Relaxed structures: K2CaBr4

In K2CaBr4, every Br atom was replaced by H, Cl or I. Each began in the structure of K2CaBr4, and the atoms and the lattice relaxed within its symmetry.

K2CaBr4 (I4/mmm), unstable to distortion according to a learned potential, relaxed in TPSS (VASP):
{"group": "I4/mmm", "cell": {"a": 5.685, "c": 16.943}, "sites": [["Br", "4c", 0, 0.5, 0], ["Br", "4e", 0, 0, 0.1689], ["Ca", "2a", 0, 0, 0], ["K", "4e", 0, 0, 0.3595]]}

K2CaBr4 (I4/mmm), unstable to distortion according to a learned potential, relaxed in MS-B86bl (VASP):
{"group": "I4/mmm", "cell": {"a": 5.779, "c": 17.237}, "sites": [["Br", "4c", 0, 0.5, 0], ["Br", "4e", 0, 0, 0.1683], ["Ca", "2a", 0, 0, 0], ["K", "4e", 0, 0, 0.3585]]}

K2CaBr4 (I4/mmm), unstable to distortion according to a learned potential, relaxed in LDA (SIESTA):
{"group": "I4/mmm", "cell": {"a": 5.452, "c": 16.123}, "sites": [["Br", "4c", 0, 0.5, 0], ["Br", "4e", 0, 0, 0.1722], ["Ca", "2a", 0, 0, 0], ["K", "4e", 0, 0, 0.3633]]}

K2CaH4 (I4/mmm), relaxed in HSE06 (VASP):
{"group": "I4/mmm", "cell": {"a": 4.415, "c": 14.156}, "sites": [["Ca", "2a", 0, 0, 0], ["H", "4c", 0, 0.5, 0], ["H", "4e", 0, 0, 0.1619], ["K", "4e", 0, 0, 0.3508]]}

K2CaH4 (I4/mmm), relaxed in PBEsol (GPAW):
{"group": "I4/mmm", "cell": {"a": 4.354, "c": 13.946}, "sites": [["Ca", "2a", 0, 0, 0], ["H", "4c", 0, 0.5, 0], ["H", "4e", 0, 0, 0.1625], ["K", "4e", 0, 0, 0.3511]]}

K2CaH4 (I4/mmm), relaxed in r2SCAN (VASP):
{"group": "I4/mmm", "cell": {"a": 4.401, "c": 14.139}, "sites": [["Ca", "2a", 0, 0, 0], ["H", "4c", 0, 0.5, 0], ["H", "4e", 0, 0, 0.162], ["K", "4e", 0, 0, 0.3514]]}

K2CaH4 (I4/mmm), relaxed in TPSS (VASP):
{"group": "I4/mmm", "cell": {"a": 4.405, "c": 14.195}, "sites": [["Ca", "2a", 0, 0, 0], ["H", "4c", 0, 0.5, 0], ["H", "4e", 0, 0, 0.1605], ["K", "4e", 0, 0, 0.3509]]}

K2CaH4 (I4/mmm), relaxed in MS-B86bl (VASP):
{"group": "I4/mmm", "cell": {"a": 4.516, "c": 14.51}, "sites": [["Ca", "2a", 0, 0, 0], ["H", "4c", 0, 0.5, 0], ["H", "4e", 0, 0, 0.1606], ["K", "4e", 0, 0, 0.3507]]}

K2CaCl4 (I4/mmm), unstable to distortion according to a learned potential, relaxed in PBEsol (GPAW):
{"group": "I4/mmm", "cell": {"a": 5.259, "c": 15.693}, "sites": [["Ca", "2a", 0, 0, 0], ["Cl", "4c", 0, 0.5, 0], ["Cl", "4e", 0, 0, 0.1697], ["K", "4e", 0, 0, 0.3597]]}

K2CaCl4 (I4/mmm), unstable to distortion according to a learned potential, relaxed in r2SCAN (VASP):
{"group": "I4/mmm", "cell": {"a": 5.308, "c": 15.903}, "sites": [["Ca", "2a", 0, 0, 0], ["Cl", "4c", 0, 0.5, 0], ["Cl", "4e", 0, 0, 0.1694], ["K", "4e", 0, 0, 0.3597]]}

K2CaCl4 (I4/mmm), unstable to distortion according to a learned potential, relaxed in TPSS (VASP):
{"group": "I4/mmm", "cell": {"a": 5.371, "c": 16.127}, "sites": [["Ca", "2a", 0, 0, 0], ["Cl", "4c", 0, 0.5, 0], ["Cl", "4e", 0, 0, 0.1678], ["K", "4e", 0, 0, 0.3577]]}

K2CaCl4 (I4/mmm), unstable to distortion according to a learned potential, relaxed in MS-B86bl (VASP):
{"group": "I4/mmm", "cell": {"a": 5.456, "c": 16.432}, "sites": [["Ca", "2a", 0, 0, 0], ["Cl", "4c", 0, 0.5, 0], ["Cl", "4e", 0, 0, 0.1671], ["K", "4e", 0, 0, 0.3568]]}

K2CaCl4 (I4/mmm), unstable to distortion according to a learned potential, relaxed in LDA (SIESTA):
{"group": "I4/mmm", "cell": {"a": 5.162, "c": 15.38}, "sites": [["Ca", "2a", 0, 0, 0], ["Cl", "4c", 0, 0.5, 0], ["Cl", "4e", 0, 0, 0.1707], ["K", "4e", 0, 0, 0.3614]]}

K2CaI4 (I4/mmm), unstable to distortion according to a learned potential, relaxed in PBEsol (GPAW):
{"group": "I4/mmm", "cell": {"a": 6.02, "c": 17.62}, "sites": [["Ca", "2a", 0, 0, 0], ["I", "4c", 0, 0.5, 0], ["I", "4e", 0, 0, 0.1727], ["K", "4e", 0, 0, 0.3642]]}

K2CaI4 (I4/mmm), unstable to distortion according to a learned potential, relaxed in r2SCAN (VASP):
{"group": "I4/mmm", "cell": {"a": 6.1, "c": 17.905}, "sites": [["Ca", "2a", 0, 0, 0], ["I", "4c", 0, 0.5, 0], ["I", "4e", 0, 0, 0.1725], ["K", "4e", 0, 0, 0.3638]]}

K2CaI4 (I4/mmm), unstable to distortion according to a learned potential, relaxed in TPSS (VASP):
{"group": "I4/mmm", "cell": {"a": 6.161, "c": 18.127}, "sites": [["Ca", "2a", 0, 0, 0], ["I", "4c", 0, 0.5, 0], ["I", "4e", 0, 0, 0.1707], ["K", "4e", 0, 0, 0.3622]]}

K2CaI4 (I4/mmm), unstable to distortion according to a learned potential, relaxed in MS-B86bl (VASP):
{"group": "I4/mmm", "cell": {"a": 6.267, "c": 18.502}, "sites": [["Ca", "2a", 0, 0, 0], ["I", "4c", 0, 0.5, 0], ["I", "4e", 0, 0, 0.1697], ["K", "4e", 0, 0, 0.3607]]}

K2CaI4 (I4/mmm), unstable to distortion according to a learned potential, relaxed in LDA (SIESTA):
{"group": "I4/mmm", "cell": {"a": 5.904, "c": 17.221}, "sites": [["Ca", "2a", 0, 0, 0], ["I", "4c", 0, 0.5, 0], ["I", "4e", 0, 0, 0.1744], ["K", "4e", 0, 0, 0.3661]]}

K2CaCl4 (I4/mmm), held on the lattice of K2CaBr4, relaxed in HSE06 (VASP):
{"group": "I4/mmm", "cell": {"a": 5.658, "c": 16.814}, "sites": [["Ca", "2a", 0, 0, 0], ["Cl", "4c", 0, 0.5, 0], ["Cl", "4e", 0, 0, 0.1632], ["K", "4e", 0, 0, 0.3563]]}

K2CaCl4 (I4/mmm), held on the lattice of K2CaBr4, relaxed in PBEsol (GPAW):
{"group": "I4/mmm", "cell": {"a": 5.567, "c": 16.498}, "sites": [["Ca", "2a", 0, 0, 0], ["Cl", "4c", 0, 0.5, 0], ["Cl", "4e", 0, 0, 0.1642], ["K", "4e", 0, 0, 0.3573]]}

K2CaCl4 (I4/mmm), held on the lattice of K2CaBr4, relaxed in r2SCAN (VASP):
{"group": "I4/mmm", "cell": {"a": 5.618, "c": 16.713}, "sites": [["Ca", "2a", 0, 0, 0], ["Cl", "4c", 0, 0.5, 0], ["Cl", "4e", 0, 0, 0.1638], ["K", "4e", 0, 0, 0.3577]]}

K2CaCl4 (I4/mmm), held on the lattice of K2CaBr4, relaxed in TPSS (VASP):
{"group": "I4/mmm", "cell": {"a": 5.685, "c": 16.942}, "sites": [["Ca", "2a", 0, 0, 0], ["Cl", "4c", 0, 0.5, 0], ["Cl", "4e", 0, 0, 0.1622], ["K", "4e", 0, 0, 0.3564]]}

K2CaCl4 (I4/mmm), held on the lattice of K2CaBr4, relaxed in MS-B86bl (VASP):
{"group": "I4/mmm", "cell": {"a": 5.779, "c": 17.239}, "sites": [["Ca", "2a", 0, 0, 0], ["Cl", "4c", 0, 0.5, 0], ["Cl", "4e", 0, 0, 0.1615], ["K", "4e", 0, 0, 0.3561]]}

K2CaCl4 (I4/mmm), held on the lattice of K2CaBr4, relaxed in LDA (SIESTA):
{"group": "I4/mmm", "cell": {"a": 5.452, "c": 16.123}, "sites": [["Ca", "2a", 0, 0, 0], ["Cl", "4c", 0, 0.5, 0], ["Cl", "4e", 0, 0, 0.1656], ["K", "4e", 0, 0, 0.3589]]}
